Relaxed structures: V16SiC4

One point defect at a time was put into V16SiC4: V vacancy (site 2 of 6); V vacancy (site 3 of 6). The perfect cell has 42 atoms. Its lattice was held, and the atoms relaxed.

V16SiC4 (C2/m), relaxed in r2SCAN:
{"group": "C2/m", "cell": {"a": 10.305, "b": 7.935, "c": 6.645, "beta": 117.5}, "sites": [["C", "8j", 0.2113, 0.2253, 0.2202], ["Si", "2c", 0, 0, 0.5], ["V", "4g", 0, 0.3236, 0], ["V", "4i", 0.1121, 0, 0.2226], ["V", "4i", 0.1292, 0.5, 0.7606], ["V", "4i", 0.2202, 0.5, 0.2956], ["V", "8j", 0.1157, 0.2811, 0.459], ["V", "8j", 0.1447, 0.158, 0.8716]]}

V16SiC4 (C2/m), relaxed in PBEsol:
{"group": "C2/m", "cell": {"a": 10.316, "b": 7.829, "c": 6.607, "beta": 117.55}, "sites": [["C", "8j", 0.2119, 0.2251, 0.2208], ["Si", "2c", 0, 0, 0.5], ["V", "4g", 0, 0.3234, 0], ["V", "4i", 0.111, 0, 0.222], ["V", "4i", 0.1324, 0.5, 0.7635], ["V", "4i", 0.2228, 0.5, 0.2931], ["V", "8j", 0.1164, 0.2845, 0.4568], ["V", "8j", 0.1429, 0.1596, 0.8715]]}

V16SiC4 (C2/m), relaxed in r2SCAN+D3(BJ)-ATM:
{"group": "C2/m", "cell": {"a": 10.26, "b": 7.924, "c": 6.619, "beta": 117.46}, "sites": [["C", "8j", 0.2111, 0.2254, 0.2204], ["Si", "2c", 0, 0, 0.5], ["V", "4g", 0, 0.3239, 0], ["V", "4i", 0.112, 0, 0.2224], ["V", "4i", 0.1283, 0.5, 0.7604], ["V", "4i", 0.2198, 0.5, 0.2965], ["V", "8j", 0.1152, 0.2804, 0.4592], ["V", "8j", 0.1449, 0.1576, 0.8717]]}
